Relaxed point defects in MgWO4 (P2/c)

Each is one defect in a periodic cell, named by the atoms that it adds and removes. Nearby atoms may have rearranged, and its site needn't be the most stable one. Unless it was free, the lattice is the bulk crystal's, which may come from another functional.

One O vacancy (Mg16O63W16), relaxed in r2SCAN:
95
Lattice="9.3691 -5.6866 -0.0903 -18.7383 0 0.1806 -0.008 5.6866 -9.8458" pbc="T T T"
O -3.359 2.232 -9.484
O 1.309 2.235 -9.542
O -12.75 2.244 -9.401
O -8.265 4.922 -9.328
O -3.545 4.997 -9.326
O -12.924 4.992 -9.216
O -17.614 5.017 -9.149
Mg 4.656 0.964 -8.656
Mg -0.012 0.96 -8.616
W -7.033 3.853 -8.606
W -2.374 3.869 -8.586
Mg -9.463 0.888 -8.451
Mg -4.673 0.974 -8.521
W -11.723 3.883 -8.487
W -16.408 3.886 -8.438
O -1.146 -0.698 -7.853
O 3.573 -0.75 -7.943
O 8.207 -0.727 -7.918
O -5.831 -0.711 -7.79
O -6.046 2.216 -7.652
O -1.339 2.216 -7.666
O 3.334 2.232 -7.725
O -10.722 2.228 -7.586
O -8.087 3.411 -7.076
O -3.375 3.442 -7.038
O 1.134 0.686 -6.91
O -17.43 3.448 -6.897
O -12.732 3.46 -6.934
O -12.937 0.702 -6.764
O -8.255 0.7 -6.813
O -3.546 0.691 -6.828
Mg 0.008 -0.982 -6.153
Mg 4.662 -0.976 -6.209
W 2.323 1.807 -6.165
Mg -4.695 -0.974 -6.081
W -7.046 1.814 -6.088
W -2.333 1.8 -6.111
Mg -9.381 -0.987 -6.037
W -11.741 1.808 -6.026
O -5.836 0.716 -5.359
O -1.136 0.7 -5.371
O 3.534 0.701 -5.447
O 3.319 -2.211 -5.277
O 8.019 -2.232 -5.301
O -10.53 0.703 -5.308
O -6.035 -2.224 -5.176
O -1.335 -2.225 -5.211
O -3.365 2.24 -4.563
O -12.737 2.243 -4.477
O -8.064 2.258 -4.54
O -8.247 -0.681 -4.355
O -3.546 -0.69 -4.382
O 1.125 -0.674 -4.422
O -17.418 2.237 -4.436
O -12.943 -0.692 -4.304
W -2.332 -1.788 -3.657
W 2.33 -1.787 -3.705
W -11.744 -1.799 -3.572
W -7.032 -1.775 -3.61
Mg -14.074 0.99 -3.553
Mg -9.379 0.982 -3.611
Mg -4.699 0.994 -3.645
Mg 0.01 1 -3.642
O 3.523 -0.67 -2.964
O -10.533 -0.689 -2.857
O -1.135 -0.683 -2.915
O -5.832 -0.646 -2.905
O -1.338 -3.452 -2.758
O 3.338 -3.429 -2.806
O 8.024 -3.44 -2.827
O -5.985 -3.378 -2.725
O 1.317 -2.208 -2.153
O -8.044 -2.204 -2.08
O -3.345 -2.218 -2.106
O -12.74 -2.216 -2.01
O -8.247 0.719 -1.896
O -3.555 0.716 -1.934
O -12.942 0.718 -1.828
O -17.638 0.787 -1.687
W 2.325 -3.867 -1.251
W 7.017 -3.872 -1.28
W -2.345 -3.873 -1.204
Mg -9.391 -0.98 -1.169
Mg -4.672 -0.939 -1.21
Mg 0.004 -0.944 -1.201
W -6.945 -3.853 -1.147
Mg -14.067 -0.959 -1.072
O -1.148 -4.99 -0.48
O 3.533 -4.971 -0.525
O 8.209 -4.979 -0.525
O -5.842 -4.972 -0.318
O -5.968 -2.208 -0.306
O -1.331 -2.234 -0.287
O 3.336 -2.216 -0.335
O -10.697 -2.238 -0.191
